Relaxed structures from a DFT study of the ligand transfer F* + AlH(CH3)2 → H* + AlF(CH3)2, which hands H to a top Zn atom (originally bonded to 4 F and 1 O) on fluorinated wurtzite ZnO(10-10), with 11.9 F per nm²

They can include metastable forms and reference structures, such as a clean host or a free molecule. Learned potentials proposed many of the starting structures, and made any amorphous part.

A slab (AlC2F32H7O48Zn64), relaxed in r2SCAN+rVV10 with the first 72 atoms held:
154
Lattice="12.232 0 0 -5.4269 10.9622 0 0 0 30" pbc="T T F"
F 7.604 2.604 6
F 3.189 5.344 6
F -1.225 8.085 6
F 6.592 10.825 6
F 5.708 0.108 6.566
F 1.293 2.848 6.566
F 9.11 5.589 6.566
F 4.696 8.329 6.566
Zn 0.763 1.065 7.164
Zn 8.58 3.806 7.164
Zn 4.166 6.546 7.164
Zn -0.249 9.287 7.164
Zn 6.806 1.475 7.353
Zn 2.391 4.216 7.353
Zn -2.023 6.957 7.353
Zn 5.794 9.697 7.353
O 2.419 0.333 7.753
O 10.237 3.073 7.753
O 5.822 5.814 7.753
O 1.407 8.554 7.753
F 8.484 0.379 7.923
F 4.069 3.119 7.923
F -0.345 5.86 7.923
F 7.472 8.6 7.923
O 11.643 0.29 8.563
Zn 10.093 1.431 8.645
O 7.228 3.031 8.563
Zn 5.678 4.171 8.645
O 2.813 5.771 8.563
Zn 1.264 6.912 8.645
O -1.601 8.512 8.563
Zn -3.151 9.652 8.645
Zn 3.641 1.34 8.679
Zn -0.774 4.081 8.679
Zn 7.043 6.822 8.679
Zn 2.629 9.562 8.679
F 5.519 0.695 8.988
F 1.105 3.436 8.988
F 8.922 6.176 8.988
F 4.507 8.917 8.988
Zn 12.2 0.006 10.413
Zn 7.785 2.747 10.413
Zn 3.371 5.487 10.413
Zn -1.044 8.228 10.413
O 9.46 1.704 10.505
O 5.045 4.444 10.505
O 0.63 7.185 10.505
O -3.784 9.925 10.505
O 3.331 1.725 10.573
O -1.083 4.466 10.573
O 6.734 7.206 10.573
O 2.319 9.947 10.573
Zn 6.114 0.017 10.766
Zn 1.699 2.757 10.766
Zn -2.716 5.498 10.766
Zn 5.102 8.238 10.766
Zn 9.171 0.023 11.44
Zn 10.832 2.724 11.447
Zn 4.756 2.763 11.44
Zn 0.342 5.504 11.44
Zn 6.417 5.465 11.447
Zn -4.073 8.244 11.44
Zn 2.002 8.205 11.447
Zn -2.412 10.946 11.447
O 0.27 1.677 11.48
O 6.446 1.766 11.519
O 8.087 4.417 11.48
O 2.031 4.507 11.519
O -2.384 7.247 11.519
O 3.673 7.158 11.48
O -0.742 9.898 11.48
O 5.433 9.988 11.519
O 2.479 0.302 13.342
O 8.649 0.375 13.308
Zn 0.798 1.34 13.347
O 10.288 3.015 13.341
O 4.246 3.132 13.311
O -0.165 5.855 13.332
Zn 4.22 6.785 13.334
O 1.462 8.522 13.324
O 7.668 8.599 13.313
Zn -0.209 9.57 13.347
Zn 6.979 1.41 13.376
Zn 2.566 4.148 13.376
Zn 8.61 4.062 13.353
O 5.91 5.77 13.352
Zn -1.83 6.903 13.37
Zn 6.001 9.636 13.367
Zn 2.916 9.576 14.025
Zn 3.899 1.391 14.077
Zn -0.54 4.117 14.088
Zn 7.375 6.827 14.051
O 5.543 0.353 14.227
O 1.121 3.095 14.211
O 9.014 5.797 14.217
O 4.558 8.552 14.161
O 11.671 0.347 14.332
O 7.259 3.066 14.335
O 2.844 5.821 14.324
O -1.557 8.569 14.326
Zn 9.976 1.358 14.419
Zn 5.588 4.104 14.436
Zn 1.176 6.863 14.403
Zn -3.238 9.595 14.424
F 3.256 2.055 15.847
F 6.784 7.53 15.814
F 2.276 10.133 15.832
F -1.131 4.501 15.954
Zn 4.91 8.154 16.032
Zn 1.385 2.776 16.109
Zn 9.337 5.436 16.138
Zn 0.428 10.939 16.117
Zn 0.096 0.074 16.172
Zn 7.892 2.829 16.212
Zn 3.439 5.554 16.186
O 0.677 7.245 16.25
Zn -0.93 8.318 16.183
O 9.349 1.573 16.269
O 4.961 4.386 16.263
O -3.792 9.907 16.271
F -2.595 7.285 16.778
F 5.277 9.942 16.784
F 6.269 1.751 16.888
F 1.761 4.567 16.898
O 7.921 4.554 16.912
O 3.705 7.207 17.032
O 0.229 1.724 17.084
O -0.791 9.958 17.075
Zn 3.547 10.943 17.411
Zn 4.598 2.846 17.483
Zn 8.004 8.339 17.469
Zn 6.312 5.24 17.628
Zn 0.282 5.826 17.573
Zn 2.078 8.02 17.583
Zn 10.74 2.151 17.658
Zn -2.446 10.678 17.667
H -1.164 5.718 18.194
F 3.501 1.495 18.284
F 6.872 7.003 18.264
F 2.356 9.767 18.311
F 9.974 3.574 18.709
F 9.995 0.782 18.817
F 5.416 3.994 18.815
F -3.39 9.438 18.824
F 1.358 6.782 18.87
H 0.787 3.328 19.305
Al -1.37 4.749 19.674
C 0.34 3.918 20.115
H 8.743 6.065 20.17
H 1.088 4.65 20.429
C -2.544 5.899 20.695
H 0.205 3.22 20.948
H -2.093 6.881 20.862
H 9.445 5.485 21.677

A slab (AlC2F32H7O48Zn64), relaxed in r2SCAN+rVV10 with the first 72 atoms held:
154
Lattice="12.232 0 0 -5.4269 10.9622 0 0 0 30" pbc="T T F"
F 7.604 2.604 6
F 3.189 5.344 6
F -1.225 8.085 6
F 6.592 10.825 6
F 5.708 0.108 6.566
F 1.293 2.848 6.566
F 9.11 5.589 6.566
F 4.696 8.329 6.566
Zn 0.763 1.065 7.164
Zn 8.58 3.806 7.164
Zn 4.166 6.546 7.164
Zn -0.249 9.287 7.164
Zn 6.806 1.475 7.353
Zn 2.391 4.216 7.353
Zn -2.023 6.957 7.353
Zn 5.794 9.697 7.353
O 2.419 0.333 7.753
O 10.237 3.073 7.753
O 5.822 5.814 7.753
O 1.407 8.554 7.753
F 8.484 0.379 7.923
F 4.069 3.119 7.923
F -0.345 5.86 7.923
F 7.472 8.6 7.923
O 11.643 0.29 8.563
Zn 10.093 1.431 8.645
O 7.228 3.031 8.563
Zn 5.678 4.171 8.645
O 2.813 5.771 8.563
Zn 1.264 6.912 8.645
O -1.601 8.512 8.563
Zn -3.151 9.652 8.645
Zn 3.641 1.34 8.679
Zn -0.774 4.081 8.679
Zn 7.043 6.822 8.679
Zn 2.629 9.562 8.679
F 5.519 0.695 8.988
F 1.105 3.436 8.988
F 8.922 6.176 8.988
F 4.507 8.917 8.988
Zn 12.2 0.006 10.413
Zn 7.785 2.747 10.413
Zn 3.371 5.487 10.413
Zn -1.044 8.228 10.413
O 9.46 1.704 10.505
O 5.045 4.444 10.505
O 0.63 7.185 10.505
O -3.784 9.925 10.505
O 3.331 1.725 10.573
O -1.083 4.466 10.573
O 6.734 7.206 10.573
O 2.319 9.947 10.573
Zn 6.114 0.017 10.766
Zn 1.699 2.757 10.766
Zn -2.716 5.498 10.766
Zn 5.102 8.238 10.766
Zn 9.171 0.023 11.44
Zn 10.832 2.724 11.447
Zn 4.756 2.763 11.44
Zn 0.342 5.504 11.44
Zn 6.417 5.465 11.447
Zn -4.073 8.244 11.44
Zn 2.002 8.205 11.447
Zn -2.412 10.946 11.447
O 0.27 1.677 11.48
O 6.446 1.766 11.519
O 8.087 4.417 11.48
O 2.031 4.507 11.519
O -2.384 7.247 11.519
O 3.673 7.158 11.48
O -0.742 9.898 11.48
O 5.433 9.988 11.519
O 2.479 0.302 13.341
O 8.648 0.374 13.308
Zn 0.798 1.341 13.347
O 10.291 3.017 13.344
O 4.246 3.132 13.311
O -0.164 5.856 13.332
Zn 4.22 6.786 13.334
O 1.462 8.521 13.325
O 7.668 8.597 13.313
Zn -0.21 9.568 13.347
Zn 6.978 1.408 13.376
Zn 2.566 4.149 13.376
Zn 8.61 4.061 13.352
O 5.91 5.77 13.353
Zn -1.828 6.903 13.369
Zn 6.002 9.634 13.365
Zn 2.915 9.576 14.027
Zn 3.899 1.391 14.075
Zn -0.539 4.121 14.093
Zn 7.377 6.825 14.052
O 5.542 0.352 14.227
O 1.12 3.096 14.211
O 9.016 5.796 14.216
O 4.557 8.554 14.161
O 11.67 0.347 14.328
O 7.259 3.064 14.332
O 2.844 5.823 14.323
O -1.555 8.568 14.33
Zn 9.975 1.357 14.416
Zn 5.589 4.103 14.436
Zn 1.175 6.864 14.407
Zn -3.236 9.593 14.421
F 3.256 2.049 15.846
F 6.787 7.532 15.815
F 2.275 10.136 15.835
F -1.118 4.528 15.963
Zn 4.913 8.158 16.031
Zn 1.389 2.774 16.108
Zn 9.335 5.436 16.139
Zn 0.425 10.939 16.117
Zn 0.097 0.071 16.167
Zn 7.89 2.827 16.21
Zn 3.443 5.552 16.182
Zn -0.927 8.318 16.188
O 9.347 1.571 16.265
O 4.961 4.381 16.262
O 0.68 7.245 16.257
O -3.791 9.905 16.266
F -2.591 7.282 16.784
F 5.279 9.944 16.787
F 6.269 1.749 16.891
F 1.763 4.566 16.888
O 7.912 4.555 16.902
O 3.718 7.201 17.032
O 0.228 1.721 17.077
O -0.795 9.96 17.076
Zn 3.546 10.943 17.412
Zn 4.596 2.845 17.485
Zn 8.004 8.338 17.465
Zn 10.74 2.149 17.649
Zn 6.308 5.241 17.63
Zn 0.286 5.821 17.577
Zn 2.089 8.008 17.587
Zn -2.452 10.681 17.663
H -1.141 5.737 18.249
F 3.496 1.497 18.285
F 6.882 6.999 18.267
F 2.372 9.754 18.315
F 9.973 3.588 18.677
F 9.983 0.797 18.82
F 5.412 3.995 18.816
F -3.4 9.444 18.821
F 1.391 6.753 18.87
H 0.783 3.231 19.242
Al -1.336 4.7 19.683
C 0.369 3.828 20.063
H 8.924 6.216 20.247
H 1.14 4.548 20.353
C -2.479 5.778 20.81
H 0.251 3.138 20.905
H -1.93 6.603 21.271
H 9.317 5.187 21.62

A slab (AlC2F32H7O48Zn64), relaxed in r2SCAN+rVV10 with the first 72 atoms held:
154
Lattice="12.232 0 0 -5.4269 10.9622 0 0 0 30" pbc="T T F"
F 7.604 2.604 6
F 3.189 5.344 6
F -1.225 8.085 6
F 6.592 10.825 6
F 5.708 0.108 6.566
F 1.293 2.848 6.566
F 9.11 5.589 6.566
F 4.696 8.329 6.566
Zn 0.763 1.065 7.164
Zn 8.58 3.806 7.164
Zn 4.166 6.546 7.164
Zn -0.249 9.287 7.164
Zn 6.806 1.475 7.353
Zn 2.391 4.216 7.353
Zn -2.023 6.957 7.353
Zn 5.794 9.697 7.353
O 2.419 0.333 7.753
O 10.237 3.073 7.753
O 5.822 5.814 7.753
O 1.407 8.554 7.753
F 8.484 0.379 7.923
F 4.069 3.119 7.923
F -0.345 5.86 7.923
F 7.472 8.6 7.923
O 11.643 0.29 8.563
Zn 10.093 1.431 8.645
O 7.228 3.031 8.563
Zn 5.678 4.171 8.645
O 2.813 5.771 8.563
Zn 1.264 6.912 8.645
O -1.601 8.512 8.563
Zn -3.151 9.652 8.645
Zn 3.641 1.34 8.679
Zn -0.774 4.081 8.679
Zn 7.043 6.822 8.679
Zn 2.629 9.562 8.679
F 5.519 0.695 8.988
F 1.105 3.436 8.988
F 8.922 6.176 8.988
F 4.507 8.917 8.988
Zn 12.2 0.006 10.413
Zn 7.785 2.747 10.413
Zn 3.371 5.487 10.413
Zn -1.044 8.228 10.413
O 9.46 1.704 10.505
O 5.045 4.444 10.505
O 0.63 7.185 10.505
O -3.784 9.925 10.505
O 3.331 1.725 10.573
O -1.083 4.466 10.573
O 6.734 7.206 10.573
O 2.319 9.947 10.573
Zn 6.114 0.017 10.766
Zn 1.699 2.757 10.766
Zn -2.716 5.498 10.766
Zn 5.102 8.238 10.766
Zn 9.171 0.023 11.44
Zn 10.832 2.724 11.447
Zn 4.756 2.763 11.44
Zn 0.342 5.504 11.44
Zn 6.417 5.465 11.447
Zn -4.073 8.244 11.44
Zn 2.002 8.205 11.447
Zn -2.412 10.946 11.447
O 0.27 1.677 11.48
O 6.446 1.766 11.519
O 8.087 4.417 11.48
O 2.031 4.507 11.519
O -2.384 7.247 11.519
O 3.673 7.158 11.48
O -0.742 9.898 11.48
O 5.433 9.988 11.519
O 2.478 0.3 13.34
O 8.653 0.365 13.311
O 10.296 3.018 13.348
O 4.244 3.131 13.308
Zn 8.614 4.059 13.347
O -0.17 5.848 13.331
O 5.905 5.775 13.345
Zn 4.222 6.8 13.332
O 1.459 8.508 13.334
O 7.67 8.608 13.311
Zn -0.212 9.557 13.347
Zn 0.799 1.349 13.353
Zn 6.982 1.398 13.372
Zn 2.564 4.15 13.378
Zn -1.829 6.902 13.368
Zn 6.002 9.644 13.368
Zn 7.359 6.841 14.044
Zn 2.912 9.568 14.034
Zn 3.908 1.385 14.062
Zn -0.541 4.12 14.118
O 5.546 0.342 14.223
O 1.122 3.101 14.224
O 8.996 5.807 14.196
O 4.564 8.559 14.172
O 11.679 0.349 14.34
O 7.26 3.059 14.316
O 2.847 5.833 14.308
O -1.553 8.558 14.344
Zn 9.981 1.353 14.417
Zn 5.596 4.103 14.418
Zn 1.167 6.846 14.413
Zn -3.233 9.594 14.425
F 3.276 2.014 15.841
F 6.786 7.542 15.817
F 2.265 10.106 15.844
F -1.154 4.586 15.968
Zn 1.422 2.776 16.125
Zn 9.285 5.439 16.108
Zn 4.917 8.186 16.052
Zn 0.42 10.932 16.115
Zn 0.114 0.083 16.186
Zn 7.867 2.823 16.199
O 4.984 4.392 16.242
Zn 3.501 5.598 16.151
Zn -0.923 8.279 16.199
O 9.338 1.584 16.258
O 0.646 7.148 16.282
O -3.781 9.898 16.274
F -2.561 7.238 16.834
F 5.291 9.965 16.809
F 6.251 1.747 16.879
F 1.981 4.499 16.893
O 7.883 4.552 16.886
O 3.67 7.251 17.02
O 0.206 1.754 17.059
O -0.772 9.923 17.082
Zn 8.992 0.014 17.428
Zn 4.577 2.861 17.46
Zn 8.026 8.331 17.486
Zn 10.726 2.224 17.627
Zn 6.297 5.245 17.628
Zn 0.413 5.746 17.605
Zn 2.051 8.062 17.593
Zn -2.424 10.667 17.666
F 3.513 1.487 18.277
F 6.855 7.011 18.26
F 2.385 9.803 18.327
H -0.132 4.573 18.478
F 9.907 3.672 18.621
F 10.005 0.863 18.815
F 5.377 4.011 18.806
F -3.411 9.472 18.83
F 1.195 6.973 18.91
H -1.62 7.23 19.408
H 9.034 6.439 19.48
Al -1.386 4.662 19.746
C -2.185 6.43 19.894
H -0.306 2.559 20.729
H -2.273 6.724 20.944
C -0.575 3.549 21.108
H 0.337 4.004 21.504
H -1.251 3.394 21.954

A slab (F31HO48Zn64), relaxed in r2SCAN+rVV10 with the first 72 atoms held:
144
Lattice="12.232 0 0 -5.4269 10.9622 0 0 0 30" pbc="T T F"
F 7.604 2.604 6
F 3.189 5.344 6
F -1.225 8.085 6
F 6.592 10.825 6
F 5.708 0.108 6.566
F 1.293 2.848 6.566
F 9.11 5.589 6.566
F 4.696 8.329 6.566
Zn 0.763 1.065 7.164
Zn 8.58 3.806 7.164
Zn 4.166 6.546 7.164
Zn -0.249 9.287 7.164
Zn 6.806 1.475 7.353
Zn 2.391 4.216 7.353
Zn -2.023 6.957 7.353
Zn 5.794 9.697 7.353
O 2.419 0.333 7.753
O 10.237 3.073 7.753
O 5.822 5.814 7.753
O 1.407 8.554 7.753
F 8.484 0.379 7.923
F 4.069 3.119 7.923
F -0.345 5.86 7.923
F 7.472 8.6 7.923
O 11.643 0.29 8.563
Zn 10.093 1.431 8.645
O 7.228 3.031 8.563
Zn 5.678 4.171 8.645
O 2.813 5.771 8.563
Zn 1.264 6.912 8.645
O -1.601 8.512 8.563
Zn -3.151 9.652 8.645
Zn 3.641 1.34 8.679
Zn -0.774 4.081 8.679
Zn 7.043 6.822 8.679
Zn 2.629 9.562 8.679
F 5.519 0.695 8.988
F 1.105 3.436 8.988
F 8.922 6.176 8.988
F 4.507 8.917 8.988
Zn 12.2 0.006 10.413
Zn 7.785 2.747 10.413
Zn 3.371 5.487 10.413
Zn -1.044 8.228 10.413
O 9.46 1.704 10.505
O 5.045 4.444 10.505
O 0.63 7.185 10.505
O -3.784 9.925 10.505
O 3.331 1.725 10.573
O -1.083 4.466 10.573
O 6.734 7.206 10.573
O 2.319 9.947 10.573
Zn 6.114 0.017 10.766
Zn 1.699 2.757 10.766
Zn -2.716 5.498 10.766
Zn 5.102 8.238 10.766
Zn 9.171 0.023 11.44
Zn 10.832 2.724 11.447
Zn 4.756 2.763 11.44
Zn 0.342 5.504 11.44
Zn 6.417 5.465 11.447
Zn -4.073 8.244 11.44
Zn 2.002 8.205 11.447
Zn -2.412 10.946 11.447
O 0.27 1.677 11.48
O 6.446 1.766 11.519
O 8.087 4.417 11.48
O 2.031 4.507 11.519
O -2.384 7.247 11.519
O 3.673 7.158 11.48
O -0.742 9.898 11.48
O 5.433 9.988 11.519
O 2.491 0.305 13.343
O 8.642 0.359 13.315
O 10.278 3.006 13.311
O 4.259 3.141 13.306
Zn 8.618 4.065 13.345
O -0.186 5.834 13.338
O 5.886 5.79 13.34
O 1.452 8.476 13.334
O 7.669 8.632 13.307
Zn -0.21 9.541 13.348
Zn 0.809 1.343 13.35
Zn 6.988 1.416 13.376
Zn 2.584 4.167 13.372
Zn 4.202 6.827 13.352
Zn -1.841 6.898 13.376
Zn 5.99 9.653 13.371
Zn 3.929 1.386 14.04
Zn 7.311 6.883 14.037
Zn -0.525 4.079 14.063
Zn 2.88 9.57 14.055
O 5.556 0.336 14.212
O 1.151 3.1 14.207
O 8.942 5.831 14.202
O 4.556 8.584 14.2
O 11.692 0.348 14.342
O 7.259 3.084 14.337
O 2.863 5.824 14.345
Zn 9.992 1.348 14.396
Zn 5.585 4.125 14.422
Zn 1.165 6.821 14.442
O -1.562 8.555 14.35
Zn -3.234 9.605 14.434
F 3.362 2.076 15.825
F -1.396 4.304 15.842
F 6.752 7.585 15.823
F 2.18 9.977 15.854
Zn 1.508 2.786 16.106
Zn 9.179 5.452 16.087
Zn 4.881 8.283 16.103
Zn 0.423 10.906 16.101
Zn 0.12 0.145 16.203
O 9.419 1.634 16.227
Zn 7.884 2.792 16.19
Zn 3.534 5.607 16.202
Zn -0.919 8.24 16.202
O 5.055 4.424 16.275
O 0.599 7.061 16.296
O -3.786 9.924 16.28
F -2.575 7.211 16.85
F 6.269 1.724 16.867
F 1.994 4.506 16.948
F 5.348 10.02 16.945
O 0.227 1.829 17.015
O 3.648 7.283 17.022
O 8.062 4.416 17.12
O -0.748 9.885 17.091
Zn 10.849 2.738 17.454
Zn 4.612 2.847 17.459
Zn 8.009 8.339 17.456
Zn 9.183 0.25 17.591
Zn 2.024 8.088 17.585
Zn 6.401 5.159 17.687
Zn 0.312 5.622 17.662
Zn -2.403 10.629 17.67
H -0.653 4.417 18.14
F 3.528 1.46 18.246
F 6.926 6.953 18.246
F 2.672 9.839 18.303
F 9.959 1.592 18.764
F 5.4 3.958 18.833
F 1.161 6.892 18.844
F -3.387 9.42 18.824

A slab (AlC2F32H7O48Zn64), relaxed in r2SCAN+rVV10 with the first 72 atoms held:
154
Lattice="12.232 0 0 -5.4269 10.9622 0 0 0 30" pbc="T T F"
F 7.604 2.604 6
F 3.189 5.344 6
F -1.225 8.085 6
F 6.592 10.825 6
F 5.708 0.108 6.566
F 1.293 2.848 6.566
F 9.11 5.589 6.566
F 4.696 8.329 6.566
Zn 0.763 1.065 7.164
Zn 8.58 3.806 7.164
Zn 4.166 6.546 7.164
Zn -0.249 9.287 7.164
Zn 6.806 1.475 7.353
Zn 2.391 4.216 7.353
Zn -2.023 6.957 7.353
Zn 5.794 9.697 7.353
O 2.419 0.333 7.753
O 10.237 3.073 7.753
O 5.822 5.814 7.753
O 1.407 8.554 7.753
F 8.484 0.379 7.923
F 4.069 3.119 7.923
F -0.345 5.86 7.923
F 7.472 8.6 7.923
O 11.643 0.29 8.563
Zn 10.093 1.431 8.645
O 7.228 3.031 8.563
Zn 5.678 4.171 8.645
O 2.813 5.771 8.563
Zn 1.264 6.912 8.645
O -1.601 8.512 8.563
Zn -3.151 9.652 8.645
Zn 3.641 1.34 8.679
Zn -0.774 4.081 8.679
Zn 7.043 6.822 8.679
Zn 2.629 9.562 8.679
F 5.519 0.695 8.988
F 1.105 3.436 8.988
F 8.922 6.176 8.988
F 4.507 8.917 8.988
Zn 12.2 0.006 10.413
Zn 7.785 2.747 10.413
Zn 3.371 5.487 10.413
Zn -1.044 8.228 10.413
O 9.46 1.704 10.505
O 5.045 4.444 10.505
O 0.63 7.185 10.505
O -3.784 9.925 10.505
O 3.331 1.725 10.573
O -1.083 4.466 10.573
O 6.734 7.206 10.573
O 2.319 9.947 10.573
Zn 6.114 0.017 10.766
Zn 1.699 2.757 10.766
Zn -2.716 5.498 10.766
Zn 5.102 8.238 10.766
Zn 9.171 0.023 11.44
Zn 10.832 2.724 11.447
Zn 4.756 2.763 11.44
Zn 0.342 5.504 11.44
Zn 6.417 5.465 11.447
Zn -4.073 8.244 11.44
Zn 2.002 8.205 11.447
Zn -2.412 10.946 11.447
O 0.27 1.677 11.48
O 6.446 1.766 11.519
O 8.087 4.417 11.48
O 2.031 4.507 11.519
O -2.384 7.247 11.519
O 3.673 7.158 11.48
O -0.742 9.898 11.48
O 5.433 9.988 11.519
O 2.472 0.274 13.341
O 8.661 0.391 13.311
O 4.249 3.115 13.332
Zn 8.634 4.044 13.334
O 5.876 5.781 13.324
O -0.149 5.858 13.313
Zn 4.205 6.829 13.347
O 1.467 8.524 13.342
O 7.637 8.597 13.308
Zn -0.214 9.562 13.347
Zn 0.793 1.321 13.353
Zn 6.981 1.407 13.376
O 10.324 3.029 13.352
Zn 2.584 4.163 13.37
Zn -1.816 6.895 13.367
Zn 5.967 9.632 13.376
Zn 7.331 6.835 14.024
Zn 3.875 1.377 14.087
Zn -0.442 4.086 14.052
Zn 2.887 9.612 14.077
O 5.535 0.355 14.211
O 1.197 3.056 14.218
O 8.972 5.812 14.161
O 4.531 8.574 14.227
O 11.673 0.326 14.334
O 7.259 3.081 14.324
O 2.857 5.829 14.327
O -1.572 8.569 14.332
Zn 10.002 1.363 14.436
Zn 5.59 4.123 14.403
Zn 1.175 6.854 14.424
Zn -3.268 9.579 14.419
F -1.034 4.789 15.815
F 6.692 7.392 15.831
F 2.244 10.278 15.846
F 3.285 1.759 15.955
Zn 9.324 5.416 16.033
Zn 5.8 0.035 16.109
Zn 1.521 2.695 16.139
Zn 4.844 8.198 16.116
Zn 0.074 0.089 16.212
Zn 7.854 2.815 16.186
Zn 3.484 5.577 16.183
Zn -0.915 8.295 16.173
O 9.375 1.646 16.262
O 5.091 4.504 16.25
O 0.624 7.166 16.272
O -3.897 9.795 16.268
F 1.819 4.544 16.779
F -2.541 7.203 16.784
O 0.102 1.814 16.911
F 6.176 1.826 16.898
F 5.257 9.972 16.888
O 8.119 4.468 17.032
O 3.626 7.216 17.075
O -0.784 9.946 17.085
Zn 7.958 8.202 17.411
Zn 9.012 0.106 17.482
Zn 0.187 5.598 17.469
Zn 10.725 2.501 17.628
Zn 4.698 3.084 17.573
Zn 6.491 5.28 17.583
Zn 1.972 7.935 17.671
Zn -2.506 10.372 17.656
H 3.25 2.984 18.195
F -0.945 4.262 18.264
F 6.763 7.03 18.31
F 2.492 9.715 18.285
F 2.156 0.836 18.703
F 9.83 1.254 18.814
F 1.027 6.695 18.825
F -3.253 9.005 18.817
F 5.774 4.041 18.87
H 5.203 0.588 19.285
Al 3.048 2.007 19.67
C 4.759 1.173 20.101
H 0.931 3.325 20.178
H 5.51 1.901 20.418
C 1.877 3.153 20.7
H 4.627 0.468 20.929
H 2.331 4.133 20.873
H 1.635 2.731 21.679

A slab (AlC2F32H7O48Zn64), relaxed in r2SCAN+rVV10 with the first 72 atoms held:
154
Lattice="12.232 0 0 -5.4269 10.9622 0 0 0 30" pbc="T T F"
F 7.604 2.604 6
F 3.189 5.344 6
F -1.225 8.085 6
F 6.592 10.825 6
F 5.708 0.108 6.566
F 1.293 2.848 6.566
F 9.11 5.589 6.566
F 4.696 8.329 6.566
Zn 0.763 1.065 7.164
Zn 8.58 3.806 7.164
Zn 4.166 6.546 7.164
Zn -0.249 9.287 7.164
Zn 6.806 1.475 7.353
Zn 2.391 4.216 7.353
Zn -2.023 6.957 7.353
Zn 5.794 9.697 7.353
O 2.419 0.333 7.753
O 10.237 3.073 7.753
O 5.822 5.814 7.753
O 1.407 8.554 7.753
F 8.484 0.379 7.923
F 4.069 3.119 7.923
F -0.345 5.86 7.923
F 7.472 8.6 7.923
O 11.643 0.29 8.563
Zn 10.093 1.431 8.645
O 7.228 3.031 8.563
Zn 5.678 4.171 8.645
O 2.813 5.771 8.563
Zn 1.264 6.912 8.645
O -1.601 8.512 8.563
Zn -3.151 9.652 8.645
Zn 3.641 1.34 8.679
Zn -0.774 4.081 8.679
Zn 7.043 6.822 8.679
Zn 2.629 9.562 8.679
F 5.519 0.695 8.988
F 1.105 3.436 8.988
F 8.922 6.176 8.988
F 4.507 8.917 8.988
Zn 12.2 0.006 10.413
Zn 7.785 2.747 10.413
Zn 3.371 5.487 10.413
Zn -1.044 8.228 10.413
O 9.46 1.704 10.505
O 5.045 4.444 10.505
O 0.63 7.185 10.505
O -3.784 9.925 10.505
O 3.331 1.725 10.573
O -1.083 4.466 10.573
O 6.734 7.206 10.573
O 2.319 9.947 10.573
Zn 6.114 0.017 10.766
Zn 1.699 2.757 10.766
Zn -2.716 5.498 10.766
Zn 5.102 8.238 10.766
Zn 9.171 0.023 11.44
Zn 10.832 2.724 11.447
Zn 4.756 2.763 11.44
Zn 0.342 5.504 11.44
Zn 6.417 5.465 11.447
Zn -4.073 8.244 11.44
Zn 2.002 8.205 11.447
Zn -2.412 10.946 11.447
O 0.27 1.677 11.48
O 6.446 1.766 11.519
O 8.087 4.417 11.48
O 2.031 4.507 11.519
O -2.384 7.247 11.519
O 3.673 7.158 11.48
O -0.742 9.898 11.48
O 5.433 9.988 11.519
O 2.482 0.295 13.347
O 8.659 0.391 13.308
O 10.302 3.039 13.35
O 4.244 3.13 13.309
Zn 8.607 4.055 13.343
O 5.879 5.765 13.342
O -0.152 5.877 13.316
Zn 4.192 6.792 13.345
O 1.473 8.517 13.338
O 7.667 8.613 13.307
Zn -0.209 9.553 13.348
Zn 0.804 1.34 13.353
Zn 6.982 1.414 13.377
Zn 2.562 4.144 13.379
Zn -1.835 6.891 13.374
Zn 5.991 9.63 13.363
Zn 7.321 6.853 14.016
Zn 2.917 9.593 14.032
Zn 3.903 1.386 14.071
Zn -0.508 4.134 14.065
O 5.545 0.348 14.209
O 1.122 3.091 14.236
O 8.953 5.814 14.182
O 4.552 8.555 14.183
O 11.673 0.337 14.316
O 7.26 3.073 14.348
O 2.837 5.81 14.339
O -1.538 8.543 14.346
Zn 9.998 1.365 14.416
Zn 5.576 4.103 14.434
Zn 1.172 6.864 14.438
Zn -3.216 9.577 14.422
F 3.3 2.09 15.84
F -1.112 4.884 15.835
F 6.755 7.498 15.812
F 2.288 10.198 15.823
Zn 0.1 0.025 16.146
Zn 1.413 2.752 16.149
Zn 9.195 5.459 16.085
Zn 4.888 8.16 16.062
Zn 0.423 10.926 16.098
Zn 7.907 2.796 16.206
Zn 3.434 5.516 16.202
Zn -0.932 8.268 16.222
O 9.434 1.624 16.269
O 4.994 4.384 16.275
O 0.68 7.188 16.314
O -3.79 9.853 16.259
F -2.614 7.253 16.789
F 5.274 9.94 16.846
F 6.289 1.728 16.885
F 1.735 4.568 16.907
O 3.693 7.175 17.038
O -0.81 9.95 17.038
O 0.28 1.638 17.066
O 8.005 4.461 17.055
Zn 9.024 0.067 17.445
Zn 4.614 2.817 17.478
Zn -0.009 5.626 17.487
Zn 2.056 7.996 17.527
Zn 7.986 8.316 17.464
Zn 10.833 2.289 17.676
Zn 6.344 5.182 17.654
Zn -2.462 10.648 17.675
F -0.86 4.015 18.24
F 3.511 1.464 18.269
F 6.879 6.96 18.256
F 2.472 9.738 18.269
H -0.756 6.59 18.58
F 9.855 1.11 18.841
F 5.419 3.947 18.827
F -3.444 9.435 18.825
F 1.638 7.029 19.211
H -0.196 9.544 19.44
Al 0.088 7.079 20.079
C -0.446 8.933 20.313
H -1.522 9.031 20.486
H -0.765 4.861 21.023
H 0.063 9.376 21.175
C -0.033 5.608 21.341
H 0.924 5.09 21.447
H -0.329 5.947 22.337
